Relaxed structures from a DFT study of Cl on O's site next to interstitial H in Al2O3 (R-3c)

They can include metastable forms and reference structures, such as a clean host or a free molecule. Learned potentials proposed many of the starting structures, and made any amorphous part.

A periodic cell (Al76ClHO113, charge +2), relaxed in HSE06:
191
Lattice="4.7529 10.9763 -4.3267 7.1293 -9.6043 -4.3267 -11.8822 -1.372 -4.3267" pbc="T T T"
O -0.704 -1.486 -11.885
O 1.66 0.108 -11.894
O -0.93 1.352 -11.902
Al 0.014 -0.003 -11.058
Al 0.013 -2.743 -10.573
Al -2.37 1.366 -10.571
Al 2.36 1.387 -10.574
O -1.656 -5.377 -9.738
O -3.832 -4.128 -9.735
O 0.929 -4.11 -9.737
O -1.647 -2.863 -9.745
O 3.114 -2.851 -9.745
O -4.028 -1.26 -9.732
O 0.748 -1.259 -9.74
O -1.448 -0.011 -9.746
O 3.325 -0.008 -9.733
O -4.02 1.252 -9.732
O 0.73 1.254 -9.733
O 5.451 1.272 -9.673
O -1.652 2.849 -9.736
O 3.099 2.859 -9.727
O -3.833 4.116 -9.736
O 0.915 4.08 -9.74
O -1.636 5.369 -9.743
Al -2.348 6.914 -8.958
Al -4.77 -5.511 -8.938
Al 0 -5.471 -8.897
Al -2.376 -1.383 -8.94
Al 2.387 -1.378 -8.895
Al -4.75 2.742 -8.894
Al -0.009 2.728 -8.888
Al 4.735 2.78 -8.866
Al 7.126 -1.38 -8.688
Al -4.762 -8.257 -8.421
Al -2.382 -4.134 -8.409
Al 2.383 -4.12 -8.425
Al -4.744 0.003 -8.405
Al 0.027 0.002 -8.431
Al 9.56 -0.011 -8.378
Al 4.725 0.067 -8.367
Al -2.38 4.12 -8.426
Al 2.369 4.115 -8.41
Al -4.742 8.23 -8.425
O -0.948 -9.575 -7.562
O -3.12 -8.347 -7.571
O -5.509 -6.791 -7.594
O -0.75 -6.727 -7.565
O -3.314 -5.518 -7.585
O 1.448 -5.472 -7.572
O -5.502 -4.303 -7.637
O -0.728 -4.229 -7.577
O 4.028 -4.23 -7.589
O -3.117 -2.659 -7.578
O 6.409 -2.65 -7.555
O 1.681 -2.632 -7.58
O -5.676 -1.368 -7.601
O -0.857 -1.408 -7.617
O 3.868 -1.367 -7.602
O -3.062 -0.12 -7.587
O 1.667 -0.11 -7.576
O 6.38 -0.116 -7.552
O -5.475 1.48 -7.56
O -0.721 1.472 -7.574
O 8.758 1.453 -7.594
O -3.297 2.745 -7.573
O 1.448 2.751 -7.56
O 6.199 2.751 -7.556
O -5.477 4.004 -7.573
O -0.734 3.989 -7.574
O 4.016 4.018 -7.561
O 8.769 3.986 -7.564
O -7.85 5.602 -7.569
O -3.087 5.61 -7.582
O 1.651 5.611 -7.567
O -0.85 6.846 -7.589
O -5.662 6.86 -7.576
O -3.075 8.126 -7.582
O 8.589 -1.358 -7.548
O 4.005 1.513 -7.547
Al -0.01 8.277 -6.873
Al -4.877 -2.837 -6.836
Al -7.159 -6.876 -6.734
Al -2.384 -6.867 -6.726
Al 2.369 -6.806 -6.705
Al 0.061 -2.787 -6.741
Al 4.739 -2.757 -6.733
Al 9.52 -2.751 -6.723
Al -7.132 1.38 -6.727
Al -2.374 1.383 -6.734
Al 2.366 1.383 -6.714
Al 7.121 1.385 -6.716
Al 0.011 5.418 -6.731
Al -4.754 5.486 -6.745
Al 4.768 5.484 -6.725
Al -2.453 9.649 -6.731
Al -2.164 -1.354 -6.375
Al -4.781 -5.621 -6.331
Al 4.748 -5.501 -6.254
Al -7.142 -1.371 -6.254
Al -9.514 2.743 -6.251
Al -4.758 2.759 -6.257
Al -2.413 6.807 -6.279
Al 2.326 -9.535 -6.179
Al -0.015 -5.49 -6.246
Al 2.382 -1.359 -6.25
Al 7.123 -1.378 -6.159
Al -0.002 2.73 -6.247
Al 4.746 2.751 -6.228
Al 2.446 6.869 -6.227
Al 7.127 6.867 -6.248
O -6.286 -2.802 -5.591
O -4.028 -4.161 -5.451
O 0.7 6.871 -5.491
O -1.501 8.29 -5.534
O 0.82 9.514 -5.493
O 3.088 -8.107 -5.378
O 5.665 -6.875 -5.413
O 0.912 -6.842 -5.39
O -1.66 -5.596 -5.402
O 3.103 -5.597 -5.404
O 7.846 -5.609 -5.425
O -8.787 -4.002 -5.413
O 0.735 -4.01 -5.414
O 5.466 -4.016 -5.435
O -1.433 -2.76 -5.417
O 3.291 -2.749 -5.429
O -8.785 -1.478 -5.408
O 0.732 -1.483 -5.418
O 5.471 -1.491 -5.406
O -6.427 0.133 -5.373
O -1.615 0.124 -5.424
O 3.103 0.124 -5.419
O -8.605 1.38 -5.403
O -3.842 1.404 -5.381
O 0.925 1.382 -5.402
O 5.673 1.374 -5.408
O -6.41 2.642 -5.403
O -1.649 2.633 -5.407
O 3.1 2.643 -5.394
O -4.023 4.238 -5.419
O 5.48 4.23 -5.399
O 0.728 4.254 -5.408
O -1.442 5.485 -5.411
O 3.299 5.493 -5.398
O 5.48 6.748 -5.408
O 3.115 8.364 -5.373
Cl -3.984 -1.535 -5.267
H -4.637 -4.042 -4.691
Al 4.744 -8.23 -4.557
Al 2.374 -4.12 -4.566
Al -9.52 -0.005 -4.568
Al 0.019 0.01 -4.564
Al 4.74 0.006 -4.569
Al -2.388 4.11 -4.569
Al 2.381 4.121 -4.558
Al 4.78 8.23 -4.559
Al -2.346 -4.117 -4.54
Al -4.864 0.217 -4.431
Al 2.367 -6.857 -4.067
Al 4.715 -2.753 -4.105
Al 0.018 -2.738 -4.095
Al -7.205 1.416 -4.087
Al -2.37 1.384 -4.079
Al 2.382 1.383 -4.077
Al -0.027 5.452 -4.068
Al 4.757 5.49 -4.079
O 3.823 -4.122 -3.25
O 1.649 -2.855 -3.252
O -0.718 -1.254 -3.253
O 3.989 -1.251 -3.301
O 1.634 5.401 -3.27
O 1.65 -5.374 -3.239
O -0.91 -4.108 -3.24
O -3.065 -2.85 -3.157
O 1.455 0.009 -3.245
O -3.323 0.056 -3.186
O -5.549 1.331 -3.184
O -0.731 1.254 -3.239
O 4.027 1.269 -3.235
O -3.118 2.861 -3.24
O 1.642 2.867 -3.245
O -0.931 4.098 -3.249
O 3.825 4.125 -3.238
O -5.535 -1.177 -3.138
Al 2.379 -1.371 -2.415
Al -2.319 -1.317 -2.398
Al -0.004 2.736 -2.404
Al 0.016 0.003 -1.92
O 0.92 -1.369 -1.083
O -1.671 -0.125 -1.074
O 0.719 1.479 -1.079

A periodic cell (Al76ClHO113), relaxed in HSE06:
191
Lattice="4.7529 10.9763 -4.3267 7.1293 -9.6043 -4.3267 -11.8822 -1.372 -4.3267" pbc="T T T"
O -0.728 -1.491 -11.892
O 1.625 0.098 -11.91
O -0.925 1.375 -11.895
Al -0.008 -0.001 -11.056
Al 0.002 -2.738 -10.577
Al -2.379 1.37 -10.558
Al 2.372 1.375 -10.581
O -1.432 -0.005 -9.752
O 3.31 0.01 -9.75
O -1.665 -5.373 -9.745
O -3.836 -4.115 -9.727
O 0.921 -4.105 -9.731
O -1.644 -2.858 -9.736
O 3.108 -2.846 -9.739
O -4.028 -1.269 -9.71
O 0.74 -1.259 -9.741
O 5.488 -1.26 -9.728
O -4.018 1.258 -9.716
O 0.734 1.262 -9.738
O 5.512 1.264 -9.743
O -1.647 2.855 -9.724
O 3.12 2.859 -9.749
O -3.833 4.117 -9.73
O 0.922 4.105 -9.736
O -1.655 5.373 -9.725
Al -4.753 -5.481 -8.881
Al -0.012 -5.464 -8.906
Al -2.367 -1.367 -8.911
Al 2.386 -1.357 -8.901
Al 7.126 -1.397 -8.864
Al -4.761 2.743 -8.916
Al 0.002 2.738 -8.889
Al 4.77 2.746 -8.893
Al -2.376 6.864 -8.89
Al -4.774 -8.223 -8.412
Al -2.383 -4.115 -8.415
Al 2.386 -4.093 -8.422
Al 0.005 -0.005 -8.415
Al 4.769 0.002 -8.418
Al 9.508 -0.007 -8.393
Al -2.379 4.114 -8.405
Al 2.383 4.111 -8.413
Al -4.757 8.218 -8.417
Al -4.75 -0.018 -8.238
O -0.979 -9.606 -7.594
O -3.125 -8.346 -7.578
O -5.49 -6.751 -7.562
O -0.78 -6.732 -7.602
O -3.308 -5.489 -7.573
O -5.491 -4.249 -7.566
O -0.728 -4.232 -7.575
O 4.032 -4.217 -7.568
O -3.099 -2.639 -7.576
O 1.662 -2.625 -7.574
O 6.402 -2.637 -7.571
O -5.755 -1.513 -7.645
O -0.881 -1.4 -7.578
O 3.833 -1.365 -7.583
O 8.586 -1.378 -7.555
O -2.962 -0.109 -7.63
O 1.654 -0.108 -7.583
O 6.407 -0.112 -7.557
O -0.708 1.487 -7.57
O 4.031 1.484 -7.585
O 8.775 1.479 -7.554
O -5.556 1.596 -7.644
O -3.303 2.748 -7.569
O 1.463 2.744 -7.577
O 6.21 2.735 -7.552
O -5.483 4.045 -7.576
O -0.726 4.003 -7.571
O 4.032 4.002 -7.583
O -7.859 5.598 -7.57
O -3.101 5.603 -7.566
O 1.65 5.588 -7.571
O -5.678 6.864 -7.57
O -0.922 6.856 -7.566
O -3.107 8.124 -7.575
O 1.463 -5.442 -7.545
O 8.783 4.006 -7.545
Al -7.169 1.376 -6.816
Al -2.368 9.613 -6.751
Al -7.133 -6.854 -6.716
Al -2.404 -6.856 -6.723
Al -4.755 -2.785 -6.731
Al 0.024 -2.755 -6.733
Al 4.75 -2.729 -6.733
Al 9.507 -2.738 -6.727
Al -2.352 1.386 -6.724
Al 2.382 1.37 -6.745
Al 7.132 1.364 -6.658
Al -4.75 5.506 -6.733
Al 0 5.483 -6.733
Al 4.75 5.488 -6.733
Al 2.491 -6.617 -6.571
H -4.777 -0.028 -6.601
Al -7.188 -1.413 -6.298
Al -2.327 -1.396 -6.28
Al 2.374 -1.371 -6.257
Al -9.564 2.775 -6.288
Al -4.776 2.779 -6.282
Al 2.472 -9.714 -6.198
Al -4.764 -5.504 -6.241
Al -0.015 -5.476 -6.247
Al 4.827 -5.451 -6.241
Al 7.129 -1.368 -6.232
Al 0.007 2.745 -6.249
Al 4.755 2.739 -6.247
Al -2.369 6.866 -6.248
Al 2.374 6.854 -6.249
Al 7.127 6.86 -6.232
O -8.732 1.361 -5.475
O -6.479 2.644 -5.455
O 3.111 -8.101 -5.38
O 5.672 -6.857 -5.398
O 0.948 -6.816 -5.386
O -1.652 -5.604 -5.412
O 7.831 -5.594 -5.413
O -8.787 -4.009 -5.397
O -4.035 -4.047 -5.4
O 0.74 -4.007 -5.406
O 5.494 -3.987 -5.4
O -1.438 -2.766 -5.413
O -6.213 -2.737 -5.41
O 3.293 -2.74 -5.409
O -3.936 -1.621 -5.376
O -8.82 -1.501 -5.423
O 0.73 -1.486 -5.409
O 5.461 -1.497 -5.433
O -6.593 0.114 -5.421
O -1.657 0.102 -5.403
O 3.096 0.111 -5.429
O 0.918 1.365 -5.417
O 5.666 1.376 -5.396
O -3.787 1.461 -5.379
O -1.628 2.64 -5.398
O 3.098 2.633 -5.425
O -4.036 4.236 -5.4
O 0.727 4.231 -5.417
O 5.471 4.246 -5.43
O -1.458 5.487 -5.406
O 3.292 5.489 -5.416
O 0.725 6.74 -5.405
O 5.476 6.753 -5.407
O 3.113 8.331 -5.406
O 0.949 9.549 -5.368
O 3.178 -5.535 -5.34
Al -4.778 -0.074 -5.061
Al -2.384 -4.124 -4.566
Al -9.595 -0.056 -4.58
Al -0.009 -0.003 -4.572
Al 4.745 -0.008 -4.603
Al -2.376 4.112 -4.567
Al 2.371 4.116 -4.589
Al 4.748 8.228 -4.564
Al 4.758 -8.238 -4.548
Al 2.378 -4.085 -4.533
Al -7.449 1.395 -4.246
Al -0.007 -2.754 -4.095
Al -4.746 -2.746 -4.059
Al 4.747 -2.737 -4.083
Al -2.401 1.354 -4.051
Al 2.354 1.368 -4.108
Al -0.003 5.489 -4.094
Al 4.75 5.495 -4.094
Al 2.382 -6.877 -4.01
O -0.919 -4.126 -3.252
O 3.967 -1.281 -3.254
O 1.437 0.001 -3.251
O 3.998 1.251 -3.284
Cl -5.518 1.357 -3.32
O 1.619 2.86 -3.275
O 3.795 4.126 -3.272
O 1.636 5.388 -3.25
O 1.657 -5.373 -3.231
O 3.831 -4.101 -3.224
O -3.095 -2.88 -3.226
O 1.632 -2.864 -3.24
O -5.479 -1.274 -3.246
O -0.722 -1.273 -3.248
O -3.26 -0.015 -3.182
O -0.74 1.254 -3.243
O -3.079 2.893 -3.203
O -0.909 4.124 -3.24
Al -2.348 -1.397 -2.403
Al 2.338 -1.381 -2.407
Al -0.008 2.73 -2.412
Al -0.022 -0.01 -1.93
O 0.904 -1.38 -1.087
O -1.647 -0.125 -1.058
O 0.686 1.474 -1.091

A periodic cell (Al76ClHO113, charge +2), relaxed in DD-r2SCAN (32.2% exact exchange):
191
Lattice="4.7188 10.8976 -4.2966 7.0782 -9.5354 -4.2966 -11.797 -1.3622 -4.2966" pbc="T T T"
O -0.7 -1.476 -11.804
O 1.648 0.106 -11.813
O -0.922 1.341 -11.821
Al 0.013 -0.005 -10.982
Al 0.013 -2.725 -10.502
Al -2.353 1.355 -10.5
Al 2.343 1.376 -10.502
O -1.643 -5.341 -9.672
O -3.805 -4.1 -9.669
O 0.922 -4.082 -9.671
O -1.634 -2.843 -9.679
O 3.092 -2.831 -9.678
O -3.998 -1.253 -9.666
O 0.743 -1.252 -9.674
O -1.438 -0.012 -9.68
O 3.3 -0.009 -9.667
O -3.991 1.242 -9.666
O 0.725 1.244 -9.666
O -1.639 2.826 -9.669
O 3.077 2.837 -9.661
O -3.806 4.085 -9.67
O 0.908 4.05 -9.673
O -1.623 5.329 -9.676
O 5.413 1.262 -9.608
Al -4.735 -5.473 -8.876
Al -2.358 -1.375 -8.878
Al -2.331 6.862 -8.893
Al 0.001 -5.433 -8.836
Al 2.37 -1.37 -8.834
Al -4.716 2.721 -8.833
Al -0.008 2.707 -8.827
Al 4.702 2.758 -8.805
Al 7.075 -1.371 -8.628
Al -4.728 -8.199 -8.365
Al -2.364 -4.107 -8.353
Al 2.366 -4.092 -8.368
Al 0.027 0.001 -8.375
Al -2.363 4.089 -8.369
Al 2.352 4.084 -8.354
Al -4.708 8.169 -8.368
Al -4.709 0.002 -8.349
Al 9.49 -0.012 -8.323
Al 4.692 0.063 -8.313
O -5.463 -4.273 -7.584
O -0.849 -1.399 -7.566
O -0.94 -9.507 -7.511
O -3.098 -8.288 -7.519
O -5.469 -6.745 -7.542
O -0.744 -6.681 -7.513
O -3.289 -5.48 -7.534
O 1.439 -5.434 -7.52
O -0.722 -4.199 -7.525
O 3.999 -4.201 -7.537
O -3.094 -2.642 -7.528
O 1.669 -2.615 -7.529
O 6.363 -2.633 -7.504
O -5.634 -1.361 -7.549
O 3.841 -1.359 -7.55
O 8.529 -1.35 -7.497
O -3.039 -0.12 -7.536
O 1.655 -0.109 -7.525
O 6.334 -0.116 -7.5
O 8.695 1.44 -7.542
O -5.435 1.467 -7.508
O -0.716 1.459 -7.523
O 3.977 1.499 -7.497
O -3.273 2.724 -7.521
O 1.438 2.73 -7.509
O 6.155 2.729 -7.505
O -5.438 3.974 -7.521
O -0.73 3.959 -7.523
O 3.987 3.988 -7.51
O 8.706 3.957 -7.512
O -7.794 5.559 -7.518
O -3.065 5.568 -7.53
O 1.638 5.569 -7.516
O -5.62 6.81 -7.525
O -0.847 6.797 -7.534
O -3.054 8.067 -7.529
Al -4.84 -2.819 -6.789
Al -0.01 8.216 -6.823
Al -7.107 -6.828 -6.688
Al -2.367 -6.819 -6.679
Al 2.352 -6.758 -6.658
Al 0.061 -2.768 -6.695
Al 4.706 -2.739 -6.686
Al 9.452 -2.732 -6.677
Al -7.08 1.369 -6.681
Al -2.357 1.372 -6.687
Al 2.35 1.371 -6.669
Al 7.07 1.374 -6.669
Al -4.72 5.446 -6.699
Al 0.01 5.377 -6.685
Al 4.734 5.444 -6.679
Al -2.435 9.579 -6.685
Al -4.746 -5.582 -6.289
Al -2.147 -1.346 -6.333
Al -0.015 -5.452 -6.205
Al 4.714 -5.463 -6.212
Al -7.09 -1.362 -6.212
Al 2.366 -1.351 -6.209
Al -9.445 2.722 -6.209
Al -4.723 2.738 -6.215
Al -0.001 2.708 -6.205
Al 4.713 2.73 -6.187
Al -2.396 6.758 -6.236
Al 2.428 6.817 -6.186
Al 7.077 6.816 -6.206
Al 2.311 -9.467 -6.138
Al 7.072 -1.37 -6.12
O -6.241 -2.785 -5.551
O 0.694 6.822 -5.454
O -1.491 8.232 -5.493
O 0.814 9.444 -5.455
O 0.905 -6.794 -5.353
O 5.624 -6.827 -5.377
O -1.647 -5.556 -5.366
O 3.082 -5.558 -5.368
O 7.79 -5.569 -5.389
O -3.997 -4.133 -5.416
O -8.723 -3.976 -5.376
O 0.731 -3.983 -5.377
O 5.428 -3.99 -5.398
O -1.422 -2.741 -5.382
O 3.268 -2.731 -5.392
O -8.721 -1.469 -5.372
O 0.728 -1.473 -5.381
O 5.433 -1.481 -5.369
O -1.602 0.121 -5.388
O 3.082 0.121 -5.382
O -8.544 1.369 -5.366
O 0.918 1.371 -5.366
O 5.632 1.363 -5.372
O -6.363 2.622 -5.366
O -1.636 2.614 -5.371
O 3.079 2.623 -5.358
O -3.994 4.205 -5.383
O 0.723 4.222 -5.372
O 5.441 4.198 -5.362
O -1.432 5.445 -5.375
O 3.274 5.452 -5.362
O 5.441 6.699 -5.372
O 3.067 -8.05 -5.341
O -6.381 0.131 -5.337
O -3.815 1.392 -5.344
O 3.092 8.301 -5.338
Cl -3.954 -1.522 -5.232
H -4.599 -4.012 -4.664
Al 4.71 -8.172 -4.526
Al -2.329 -4.088 -4.51
Al 2.358 -4.091 -4.534
Al -9.451 -0.006 -4.537
Al 0.02 0.009 -4.532
Al 4.707 0.005 -4.537
Al -2.371 4.08 -4.538
Al 2.364 4.089 -4.527
Al 4.745 8.17 -4.527
Al -4.831 0.214 -4.4
Al 0.019 -2.721 -4.069
Al 4.682 -2.734 -4.078
Al -7.153 1.405 -4.06
Al -2.353 1.373 -4.052
Al 2.365 1.371 -4.051
Al 4.723 5.448 -4.053
Al 2.35 -6.809 -4.04
Al -0.026 5.412 -4.043
O 3.961 -1.244 -3.278
O 1.638 -5.337 -3.218
O -0.902 -4.08 -3.218
O 3.797 -4.094 -3.228
O 1.637 -2.836 -3.23
O -0.713 -1.248 -3.232
O 1.446 0.007 -3.224
O -3.299 0.055 -3.164
O -0.725 1.244 -3.218
O -5.51 1.321 -3.163
O 3.998 1.259 -3.214
O -3.096 2.839 -3.218
O 1.63 2.844 -3.225
O -0.923 4.068 -3.228
O 3.798 4.093 -3.217
O 1.623 5.362 -3.248
O -3.044 -2.832 -3.137
O -5.495 -1.17 -3.116
Al 2.362 -1.363 -2.398
Al -2.302 -1.31 -2.382
Al -0.004 2.715 -2.388
Al 0.016 0.001 -1.909
O 0.912 -1.36 -1.077
O -1.658 -0.126 -1.068
O 0.715 1.466 -1.073

A periodic cell (Al76ClHO113), relaxed in DD-r2SCAN (32.2% exact exchange):
191
Lattice="4.7188 10.8976 -4.2966 7.0782 -9.5354 -4.2966 -11.797 -1.3622 -4.2966" pbc="T T T"
O -0.721 -1.48 -11.81
O 1.616 0.097 -11.827
O -0.915 1.365 -11.812
Al -0.006 -0.001 -10.978
Al 0.004 -2.718 -10.504
Al -2.359 1.36 -10.485
Al 2.357 1.365 -10.508
O -1.65 -5.336 -9.677
O -3.806 -4.085 -9.659
O 0.916 -4.076 -9.663
O -1.629 -2.837 -9.668
O 3.088 -2.825 -9.671
O 0.737 -1.251 -9.673
O 5.451 -1.251 -9.661
O -1.419 -0.005 -9.683
O 3.287 0.011 -9.682
O 0.732 1.253 -9.67
O 5.476 1.255 -9.674
O -1.632 2.834 -9.656
O 3.1 2.838 -9.682
O -3.804 4.088 -9.663
O 0.917 4.075 -9.669
O -1.64 5.336 -9.658
O -3.996 -1.26 -9.642
O -3.986 1.25 -9.648
Al -4.724 2.723 -8.853
Al -4.716 -5.441 -8.818
Al -0.01 -5.424 -8.843
Al -2.348 -1.357 -8.848
Al 7.078 -1.387 -8.802
Al 2.371 -1.347 -8.838
Al 0.004 2.719 -8.826
Al 4.738 2.727 -8.829
Al -2.356 6.815 -8.828
Al -4.737 -8.164 -8.354
Al -2.364 -4.085 -8.357
Al 2.371 -4.063 -8.365
Al 0.008 -0.005 -8.357
Al 4.737 0.003 -8.36
Al 2.368 4.082 -8.355
Al -4.72 8.159 -8.359
Al 9.443 -0.007 -8.335
Al -2.359 4.085 -8.347
Al -4.714 -0.018 -8.178
O -5.71 -1.502 -7.591
O -2.939 -0.107 -7.576
O -5.514 1.583 -7.59
O -0.969 -9.537 -7.542
O -3.101 -8.285 -7.525
O -5.448 -6.703 -7.51
O -0.773 -6.684 -7.55
O -3.28 -5.449 -7.52
O 1.456 -5.402 -7.492
O -5.449 -4.218 -7.513
O -0.721 -4.201 -7.522
O 4.005 -4.186 -7.515
O -3.075 -2.621 -7.523
O 1.652 -2.607 -7.522
O 6.358 -2.619 -7.518
O -0.871 -1.39 -7.525
O 3.809 -1.355 -7.53
O 8.528 -1.368 -7.502
O 1.645 -0.107 -7.531
O 6.363 -0.11 -7.505
O -0.701 1.476 -7.517
O 4.005 1.473 -7.532
O 8.714 1.467 -7.501
O -3.276 2.729 -7.516
O 1.456 2.725 -7.524
O 6.169 2.716 -7.499
O -5.441 4.016 -7.524
O -0.719 3.975 -7.519
O 4.005 3.975 -7.529
O 8.722 3.978 -7.493
O 1.64 5.548 -7.519
O -7.801 5.558 -7.517
O -3.077 5.563 -7.514
O -5.634 6.815 -7.518
O -0.912 6.807 -7.514
O -3.083 8.067 -7.522
Al -7.116 1.367 -6.768
Al -7.079 -6.805 -6.668
Al -2.384 -6.807 -6.675
Al -4.718 -2.765 -6.684
Al 0.026 -2.735 -6.685
Al 4.719 -2.709 -6.685
Al 9.441 -2.718 -6.68
Al -2.332 1.376 -6.676
Al 2.368 1.361 -6.697
Al 0.003 5.444 -6.685
Al 4.718 5.449 -6.685
Al -4.713 5.467 -6.686
Al -2.349 9.544 -6.703
H -4.739 -0.029 -6.552
Al 7.083 1.355 -6.61
Al 2.476 -6.569 -6.524
Al -7.135 -1.403 -6.254
Al 2.457 -9.644 -6.154
Al -4.728 -5.465 -6.198
Al -0.013 -5.437 -6.204
Al 4.795 -5.412 -6.198
Al -2.308 -1.386 -6.237
Al 2.36 -1.361 -6.215
Al 7.08 -1.358 -6.19
Al 0.009 2.726 -6.206
Al 4.724 2.72 -6.204
Al -9.493 2.755 -6.245
Al -4.739 2.76 -6.239
Al -2.35 6.817 -6.205
Al 2.36 6.805 -6.206
Al 7.079 6.81 -6.19
O 5.633 -6.808 -5.36
O -1.638 -5.563 -5.374
O 7.778 -5.553 -5.375
O -8.721 -3.981 -5.359
O -4.003 -4.019 -5.363
O 0.738 -3.979 -5.368
O 5.457 -3.959 -5.362
O -6.167 -2.717 -5.373
O -1.425 -2.746 -5.375
O 3.271 -2.72 -5.371
O -8.754 -1.49 -5.385
O 0.728 -1.475 -5.372
O 5.425 -1.485 -5.395
O -6.543 0.112 -5.384
O -1.641 0.101 -5.366
O 3.076 0.109 -5.391
O -8.667 1.351 -5.437
O 0.913 1.356 -5.379
O 5.627 1.366 -5.358
O -6.431 2.627 -5.418
O -1.613 2.622 -5.36
O 3.078 2.615 -5.387
O -4.005 4.205 -5.362
O 0.724 4.2 -5.379
O 5.435 4.215 -5.392
O -1.446 5.447 -5.368
O 3.27 5.45 -5.378
O 0.723 6.693 -5.367
O 5.439 6.705 -5.37
O 3.093 8.271 -5.368
O 3.092 -8.043 -5.342
O 0.943 -6.766 -5.347
O 3.158 -5.495 -5.303
O -3.905 -1.608 -5.338
O -3.758 1.451 -5.343
O 0.945 9.481 -5.332
Al -4.742 -0.074 -5.024
Al 4.714 -0.008 -4.57
Al 2.356 4.087 -4.557
Al 4.727 -8.179 -4.515
Al -2.364 -4.094 -4.533
Al 2.364 -4.056 -4.5
Al -9.524 -0.056 -4.548
Al -0.006 -0.003 -4.539
Al -2.356 4.083 -4.535
Al 4.716 8.169 -4.532
Al -7.393 1.385 -4.217
Al -0.005 -2.734 -4.067
Al 4.716 -2.718 -4.056
Al 2.339 1.358 -4.08
Al -0.001 5.45 -4.066
Al 4.718 5.456 -4.066
Al 2.368 -6.827 -3.983
Al -4.708 -2.727 -4.033
Al -2.381 1.345 -4.025
O 3.971 1.243 -3.261
Cl -5.477 1.35 -3.296
O 1.61 2.839 -3.252
O 1.647 -5.335 -3.208
O -0.91 -4.096 -3.229
O 3.807 -4.072 -3.201
O -3.07 -2.859 -3.203
O 1.623 -2.842 -3.217
O -5.437 -1.266 -3.223
O -0.714 -1.264 -3.225
O 3.94 -1.273 -3.231
O -3.232 -0.014 -3.16
O 1.43 0.001 -3.229
O -0.732 1.246 -3.221
O -3.055 2.872 -3.181
O -0.9 4.094 -3.217
O 3.77 4.097 -3.249
O 1.627 5.35 -3.228
Al -2.329 -1.387 -2.385
Al 2.324 -1.371 -2.389
Al -0.006 2.71 -2.394
Al -0.019 -0.01 -1.917
O 0.899 -1.37 -1.079
O -1.632 -0.123 -1.051
O 0.684 1.463 -1.083
